Relaxed structures: Fm-3m HfO2(110) on P2/c ZnWO4(110)

2 cells of HfO2(110) on 1 of ZnWO4(110), with [001] along [001]; the film is strained by +3.2% and −2.6% in the plane and −1.1% along its normal. The learned potential PET-MAD placed the film on the substrate, for up to three pairs of terminations. DFT then relaxed up to 6 Å on each side of the interface, with the rest of the substrate held and the rest of the film rigid, and the same atoms of each slab alone.

The interface (22 Hf, 84 O, 10 W and 10 Zn atoms), relaxed in r2SCAN+rVV10:
126
Lattice="4.9083 0 0 -0.0391 7.3543 0 0 0 50.4" pbc="T T F"
O 3.623 1.726 6.747
O 4.231 4.654 6.98
W 3.602 3.131 7.751
Zn 4.062 6.286 7.847
O 1.924 3.531 8.147
O 0.621 0.104 8.259
O 4.44 2.743 9.32
O 2.832 6.388 9.36
W 1.319 0.027 9.886
Zn 1.225 3.642 9.965
O 2.056 1.621 10.148
O 0.33 5.458 10.116
O 4.673 0.314 10.957
O 2.959 4.178 11.015
Zn 3.753 2.11 11.187
W 3.726 5.77 11.244
O 2.172 6.737 11.717
O 0.536 3.071 11.895
O 4.481 5.665 12.857
O 2.838 1.991 13.01
W 1.286 2.974 13.515
Zn 1.266 6.631 13.532
O 2.027 4.592 13.737
O 0.383 1.063 13.77
O 4.642 3.277 14.579
O 2.96 7.103 14.612
W 3.74 1.366 14.833
Zn 3.72 5.064 14.816
O 2.188 2.349 15.339
O 0.505 6.029 15.491
O 4.481 1.265 16.463
O 2.799 4.945 16.615
Zn 1.266 2.23 17.138
W 1.247 5.928 17.121
O 2.027 0.191 17.342
O 0.344 4.017 17.375
O 2.96 2.702 18.217
O 4.603 6.23 18.184
Zn 3.72 0.663 18.422
W 3.701 4.32 18.438
O 2.149 5.303 18.944
O 0.505 1.629 19.096
O 4.445 4.221 20.06
O 2.794 0.549 20.22
W 1.253 1.548 20.722
Zn 1.229 5.209 20.738
O 1.997 3.155 20.935
O 0.3 6.986 21.004
O 4.609 1.84 21.789
O 2.931 5.675 21.808
Zn 3.725 3.636 22.011
W 3.657 7.284 22.053
O 2.144 0.921 22.54
O 0.497 4.664 22.651
O 4.296 7.189 23.738
O 2.824 3.482 23.784
Zn 1.183 0.805 24.305
W 1.274 4.405 24.256
O 0.426 2.663 24.461
O 1.965 6.117 24.552
O 4.684 4.848 25.447
Hf 3.714 2.693 25.705
O 2.442 1.085 25.828
Hf 3.571 6.537 25.929
O 2.187 4.069 26.109
O 4.823 0.774 26.154
O 4.464 3.053 27.528
O 2.306 6.384 27.524
Hf 1.208 0.735 27.735
Hf 1.109 4.458 27.81
O 4.756 6.166 27.775
O 1.966 2.547 28.182
O 4.845 0.899 29.387
O 2.382 4.613 29.447
Hf 3.579 2.643 29.487
Hf 3.608 6.305 29.54
O 2.436 0.623 29.572
O 4.812 4.391 29.617
Hf 1.163 0.779 31.288
O 2.366 2.619 31.288
O 4.849 2.616 31.287
Hf 1.144 4.457 31.288
O 2.347 6.296 31.288
O 4.83 6.293 31.287
O 2.405 0.778 33.049
Hf 3.607 2.618 33.05
O 2.385 4.455 33.049
Hf 3.588 6.295 33.05
O 4.83 0.78 33.05
O 4.811 4.457 33.05
Hf 1.163 0.779 34.812
O 2.366 2.619 34.812
O 4.849 2.616 34.812
Hf 1.144 4.457 34.812
O 2.347 6.296 34.812
O 4.83 6.293 34.812
O 2.405 0.778 36.574
O 4.83 0.78 36.575
Hf 3.607 2.618 36.574
O 2.385 4.455 36.574
O 4.811 4.457 36.575
Hf 3.588 6.295 36.574
Hf 1.163 0.779 38.336
O 2.366 2.619 38.337
O 4.849 2.616 38.336
Hf 1.144 4.457 38.336
O 2.347 6.296 38.337
O 4.83 6.293 38.336
Hf 3.609 2.624 40.035
Hf 3.589 6.301 40.035
O 2.421 0.777 40.1
O 4.851 0.779 40.106
O 2.402 4.454 40.1
O 4.831 4.456 40.106
O 2.345 2.619 41.862
O 4.841 2.614 41.86
O 2.326 6.296 41.862
O 4.821 6.291 41.86
Hf 1.158 0.777 42.011
Hf 1.138 4.454 42.011
Hf 3.601 2.619 43.425
Hf 3.581 6.296 43.425
O 2.44 0.777 43.658
O 4.802 0.776 43.654
O 2.42 4.454 43.658
O 4.783 4.454 43.654

The strained slab of Fm-3m HfO2(110) alone (22 Hf and 44 O atoms), relaxed in r2SCAN+rVV10:
66
Lattice="4.9083 0 0 -0.0391 7.3543 0 0 0 30.72" pbc="T T F"
O 4.806 0.631 6.514
O 2.418 0.921 6.517
O 2.397 4.326 6.517
O 4.784 4.593 6.522
Hf 3.503 2.628 6.748
Hf 3.661 6.287 6.75
Hf 1.149 0.779 8.159
O 4.832 2.612 8.232
Hf 1.131 4.458 8.174
O 2.32 6.298 8.235
O 2.332 2.625 8.405
O 4.821 6.292 8.406
O 2.413 0.719 10.076
O 4.849 0.848 10.072
Hf 3.63 2.616 10.13
O 4.833 4.39 10.069
O 2.396 4.519 10.078
Hf 3.554 6.302 10.133
Hf 1.156 0.781 11.843
O 2.359 2.62 11.844
O 4.842 2.618 11.843
Hf 1.136 4.459 11.843
O 2.339 6.298 11.844
O 4.822 6.295 11.843
O 2.397 0.779 13.605
O 4.823 0.782 13.606
Hf 3.6 2.62 13.606
O 2.378 4.457 13.605
O 4.803 4.459 13.606
Hf 3.58 6.297 13.606
Hf 1.156 0.781 15.368
O 2.359 2.62 15.368
O 4.842 2.618 15.367
Hf 1.136 4.459 15.368
O 2.339 6.298 15.368
O 4.822 6.295 15.367
O 2.397 0.779 17.13
O 4.823 0.782 17.13
Hf 3.6 2.62 17.13
O 2.378 4.457 17.13
O 4.803 4.459 17.13
Hf 3.58 6.297 17.13
Hf 1.156 0.781 18.892
O 2.359 2.62 18.893
O 4.842 2.618 18.892
Hf 1.136 4.459 18.892
O 2.339 6.298 18.893
O 4.822 6.295 18.892
Hf 3.601 2.626 20.591
Hf 3.582 6.303 20.591
O 2.414 0.779 20.656
O 4.843 0.781 20.662
O 2.394 4.456 20.656
O 4.823 4.458 20.662
O 2.338 2.621 22.418
O 4.833 2.616 22.415
O 2.318 6.298 22.418
O 4.814 6.293 22.415
Hf 1.15 0.779 22.566
Hf 1.131 4.456 22.566
Hf 3.593 2.62 23.981
Hf 3.574 6.298 23.981
O 2.432 0.779 24.214
O 4.795 0.778 24.21
O 2.413 4.456 24.214
O 4.775 4.455 24.21

The interface (22 Hf, 84 O, 10 W and 10 Zn atoms), relaxed in r2SCAN+rVV10:
126
Lattice="4.9083 0 0 -0.0391 7.3543 0 0 0 50.4" pbc="T T F"
O 0.732 0.321 6.565
O 2.896 6.488 7.795
W 1.414 0.09 8.095
O 2.092 1.824 8.447
O 0.524 5.501 8.482
Zn 1.428 3.778 8.675
O 4.75 0.366 9.279
O 3.229 4.178 9.284
W 3.821 5.893 9.567
Zn 3.701 2.008 9.653
O 2.308 6.775 10.185
O 0.533 3.026 10.302
O 4.551 5.697 11.211
O 2.831 1.99 11.428
W 1.282 2.971 11.945
Zn 1.294 6.643 11.886
O 2.044 4.571 12.134
O 0.377 1.061 12.187
O 4.642 3.277 12.985
O 2.96 7.103 13.018
W 3.74 1.366 13.239
Zn 3.72 5.064 13.222
O 2.188 2.349 13.745
O 0.505 6.029 13.897
O 4.481 1.265 14.869
O 2.799 4.945 15.021
Zn 1.266 2.23 15.544
W 1.247 5.928 15.527
O 2.027 0.191 15.748
O 0.344 4.017 15.781
O 2.96 2.702 16.623
O 4.603 6.23 16.59
Zn 3.72 0.663 16.828
W 3.701 4.32 16.845
O 2.149 5.303 17.35
O 0.505 1.629 17.502
O 4.442 4.219 18.474
O 2.798 0.544 18.627
W 1.247 1.528 19.132
Zn 1.227 5.184 19.149
O 1.988 3.145 19.354
O 0.305 6.971 19.386
O 4.606 1.831 20.195
O 2.925 5.633 20.226
Zn 3.71 3.615 20.443
W 3.649 7.259 20.44
O 2.144 0.902 20.957
O 0.508 4.605 21.141
O 4.379 7.152 22.052
O 2.845 3.482 22.288
Zn 1.133 0.763 22.711
W 1.3 4.547 22.748
O 0.283 2.638 22.912
O 2.011 6.17 22.955
O 2.542 1.341 24.02
W 3.723 2.686 24.041
O 4.786 4.842 23.981
Zn 3.647 6.517 24.304
O 4.857 0.765 24.54
O 2.233 3.942 24.492
O 4.324 3.031 25.738
O 2.406 6.342 25.855
Hf 1.143 0.563 26.163
Hf 1.083 4.403 26.182
O 0.006 6.111 26.449
O 1.859 2.432 26.557
O 4.715 0.914 27.714
O 2.294 4.548 27.829
Hf 3.417 2.528 27.923
Hf 3.479 6.215 27.876
O 4.746 4.121 27.983
O 2.299 0.479 28.056
O 2.173 2.575 29.599
O 4.659 6.256 29.581
Hf 0.991 0.683 29.698
Hf 1 4.367 29.704
O 4.639 2.395 29.775
O 2.167 6.098 29.806
O 2.246 0.642 31.466
O 4.671 0.644 31.466
Hf 3.449 2.482 31.466
O 2.226 4.319 31.466
O 4.652 4.321 31.466
Hf 3.429 6.159 31.466
Hf 1.004 0.644 33.228
O 2.208 2.483 33.229
O 4.69 2.48 33.228
Hf 0.985 4.321 33.228
O 2.188 6.16 33.229
O 4.671 6.157 33.228
O 2.246 0.642 34.99
O 4.671 0.644 34.991
Hf 3.449 2.482 34.991
O 2.226 4.319 34.99
O 4.652 4.321 34.991
Hf 3.429 6.159 34.991
Hf 1.004 0.644 36.753
O 2.208 2.483 36.753
O 4.69 2.48 36.752
Hf 0.985 4.321 36.753
O 2.188 6.16 36.753
O 4.671 6.157 36.752
O 2.246 0.642 38.515
O 4.671 0.644 38.515
Hf 3.449 2.482 38.515
O 2.226 4.319 38.515
O 4.652 4.321 38.515
Hf 3.429 6.159 38.515
Hf 1.006 0.649 40.214
Hf 0.986 4.327 40.214
O 2.228 2.481 40.284
O 4.707 2.48 40.279
O 2.208 6.159 40.284
O 4.687 6.157 40.279
O 2.237 0.639 42.038
O 4.651 0.645 42.041
O 2.218 4.317 42.038
O 4.631 4.322 42.041
Hf 3.443 2.48 42.189
Hf 3.424 6.157 42.189
Hf 0.997 0.644 43.604
Hf 0.978 4.321 43.604
O 2.179 2.479 43.833
O 4.725 2.48 43.836
O 2.16 6.156 43.833
O 4.706 6.157 43.836
